Relaxed surfaces of TiPdPt2 (P4/mmm)

Miller indices refer to the conventional cell with roughly a = 3.9 Å, c = 3.9 Å. A slab's termination, or an adsorbate's site, needn't be the most stable one. Unless it was free, the lattice is the bulk crystal's, which may come from another functional.

A (111) slab (7 Pd, 14 Pt and 7 Ti atoms), relaxed in r2SCAN:
28
Lattice="5.5202 0 0 2.7297 4.798 0 0 0 28.2456" pbc="T T F"
Pd 4.092 2.38 7.292
Pt 2.748 0.02 7.353
Pt 1.376 2.378 7.353
Ti 8.226 4.784 7.503
Ti 2.698 1.569 9.388
Pt 5.434 1.569 9.62
Pt 4.051 3.947 9.62
Pd 6.806 3.958 9.649
Pd 1.333 0.775 11.858
Pt 4.092 0.771 11.883
Pt 2.694 3.176 11.883
Ti 5.451 3.17 11.887
Pd 4.064 2.364 14.123
Pt 6.824 2.364 14.123
Pt 5.429 4.763 14.123
Ti 8.189 4.763 14.123
Ti 2.677 1.557 16.358
Pt 5.435 1.551 16.362
Pt 4.036 3.957 16.362
Pd 6.796 3.952 16.388
Pd 1.322 0.769 18.597
Pt 4.077 0.78 18.625
Pt 2.694 3.158 18.625
Ti 5.43 3.158 18.858
Ti 8.152 4.741 20.742
Pt 6.752 2.349 20.892
Pt 5.381 4.707 20.892
Pd 4.036 2.347 20.953

A (212) slab (16 Pd, 32 Pt and 16 Ti atoms), relaxed in r2SCAN:
64
Lattice="5.5202 0 0 -0.0607 16.6411 0 0 0 25.1147" pbc="T T F"
Pd 1.436 1.368 7.427
Pt 4.116 1.271 7.516
Pt 2.787 7.263 8.086
Pt 0.037 15.687 8.081
Ti 0.003 7.225 8.176
Ti 2.745 15.812 8.235
Pd 1.446 4.985 8.554
Pt 4.164 5.023 8.617
Pd 4.143 13.465 8.634
Pt 1.331 13.429 8.706
Ti 2.83 2.706 9.258
Pt 2.779 11.149 9.345
Pt 0.045 2.766 9.365
Ti 0.016 11.202 9.436
Pd 1.4 8.876 9.731
Pt 4.216 8.89 9.727
Pt 1.465 0.501 10.032
Pd 4.252 0.458 10.104
Ti 2.813 6.424 10.43
Pt 0.083 6.503 10.527
Ti 0.026 14.759 10.492
Pt 2.788 14.832 10.699
Pt 1.439 4.203 11.256
Pd 4.202 4.19 11.271
Pd 1.434 12.542 11.326
Pt 4.194 12.565 11.271
Ti 2.799 10.163 11.744
Pt 0.047 10.183 11.815
Ti 0.066 1.933 11.905
Pt 2.82 1.877 11.942
Pt 1.453 7.888 12.438
Pd 4.203 7.876 12.465
Pd 1.378 16.211 12.65
Pt 4.128 16.199 12.677
Ti 0.055 5.513 13.209
Pt 2.822 5.569 13.173
Pt 0.014 13.904 13.3
Ti 2.781 13.924 13.371
Pd 1.439 3.256 13.844
Pt 1.387 11.522 13.844
Pd 4.147 11.545 13.789
Pt 4.203 3.243 13.858
Pt 2.793 9.255 14.416
Pt 0.038 0.943 14.587
Ti 0.035 9.328 14.622
Ti 2.829 1.022 14.685
Pd 1.389 6.987 15.01
Pt 4.176 6.945 15.083
Pt 1.365 15.197 15.388
Pd 4.181 15.211 15.384
Pt 0.076 4.68 15.749
Ti 0.045 12.885 15.679
Pt 2.802 12.938 15.77
Ti 2.812 4.74 15.857
Pt 4.25 10.658 16.409
Pt 1.478 2.423 16.498
Pd 1.438 10.622 16.481
Pd 4.196 2.461 16.56
Ti 0.118 0.221 16.939
Ti 2.836 8.275 16.88
Pt 2.855 0.183 17.029
Pt 0.024 8.4 17.034
Pt 1.526 6.175 17.599
Pd 4.206 6.078 17.687

A (221) slab (16 Pd, 32 Pt and 16 Ti atoms), relaxed in r2SCAN:
64
Lattice="5.5504 0 0 0 16.4895 0 0 0 25.1531" pbc="T T F"
Pt 1.433 1.255 7.474
Pt 4.118 1.255 7.474
Pd 2.775 7.232 8.02
Pd 0 15.483 8.008
Ti 0 7.134 8.218
Ti 2.775 15.636 8.215
Pt 1.418 4.996 8.644
Pt 4.133 4.996 8.644
Pt 1.355 13.285 8.702
Pt 4.196 13.285 8.702
Ti 2.775 2.649 9.199
Pd 0 2.716 9.326
Pd 2.775 10.97 9.292
Ti 0 11.052 9.444
Pt 1.366 8.721 9.795
Pt 4.185 8.721 9.795
Pt 1.365 0.406 10.065
Pt 4.185 0.406 10.065
Ti 2.775 6.358 10.447
Ti 0 14.559 10.506
Pd 0 6.379 10.593
Pd 2.775 14.609 10.705
Pt 1.388 4.06 11.276
Pt 4.162 4.06 11.276
Pt 1.397 12.314 11.301
Pt 4.154 12.314 11.301
Ti 2.775 9.973 11.777
Ti 0 1.849 11.942
Pd 0 10.007 11.871
Pd 2.775 1.784 11.961
Pt 1.39 7.737 12.516
Pt 4.161 7.737 12.516
Pt 1.39 15.981 12.637
Pt 4.161 15.981 12.637
Ti 0 5.38 13.211
Pd 2.775 5.446 13.192
Pd 0 13.712 13.282
Ti 2.775 13.746 13.376
Pt 1.388 3.169 13.877
Pt 4.162 3.169 13.877
Pt 1.397 11.405 13.852
Pt 4.154 11.405 13.852
Pd 2.775 9.11 14.448
Pd 0 0.85 14.56
Ti 0 9.16 14.647
Ti 2.775 0.871 14.706
Pt 1.365 6.824 15.089
Pt 4.185 6.824 15.089
Pt 1.366 14.998 15.358
Pt 4.185 14.998 15.358
Ti 0 12.666 15.71
Pd 0 4.514 15.827
Pd 2.775 12.748 15.861
Ti 2.775 4.58 15.954
Pt 1.418 2.234 16.509
Pt 4.133 2.234 16.509
Pt 1.355 10.434 16.451
Pt 4.196 10.434 16.451
Ti 0 0.096 16.935
Ti 2.775 8.083 16.938
Pd 0 8.236 17.145
Pd 2.775 16.487 17.134
Pt 1.433 5.974 17.679
Pt 4.118 5.974 17.679

A (110) slab (12 Pd, 24 Pt and 12 Ti atoms), relaxed in r2SCAN:
48
Lattice="5.5504 0 0 0 7.7636 0 0 0 31.3513" pbc="T T F"
Pd 2.775 0 7.38
Ti 0 0 7.667
Pt 1.411 1.907 8.738
Pt 4.139 1.907 8.738
Pt 1.411 5.857 8.738
Pt 4.139 5.857 8.738
Ti 2.775 0 9.918
Pd 0 3.882 10.065
Ti 2.775 3.882 10.09
Pd 0 0 10.212
Pt 1.379 1.981 11.545
Pt 4.171 1.981 11.545
Pt 1.379 5.783 11.545
Pt 4.171 5.783 11.545
Ti 0 3.882 12.813
Ti 0 0 12.935
Pd 2.775 0 12.877
Pd 2.775 3.882 12.942
Pt 1.392 1.924 14.298
Pt 4.159 1.924 14.298
Pt 1.392 5.84 14.298
Pt 4.159 5.84 14.298
Ti 2.775 0 15.642
Pd 0 0 15.7
Pd 0 3.882 15.651
Ti 2.775 3.882 15.709
Pt 1.392 1.958 17.054
Pt 4.159 1.958 17.054
Pt 1.392 5.806 17.054
Pt 4.159 5.806 17.054
Pd 2.775 0 18.409
Ti 0 3.882 18.417
Ti 0 0 18.538
Pd 2.775 3.882 18.474
Pt 1.379 1.901 19.806
Pt 4.171 1.901 19.806
Pt 1.379 5.862 19.806
Pt 4.171 5.862 19.806
Pd 0 3.882 21.14
Pd 0 0 21.286
Ti 2.775 0 21.262
Ti 2.775 3.882 21.434
Pt 1.411 1.975 22.613
Pt 4.139 1.975 22.613
Pt 1.411 5.788 22.613
Pt 4.139 5.788 22.613
Ti 0 3.882 23.684
Pd 2.775 3.882 23.972
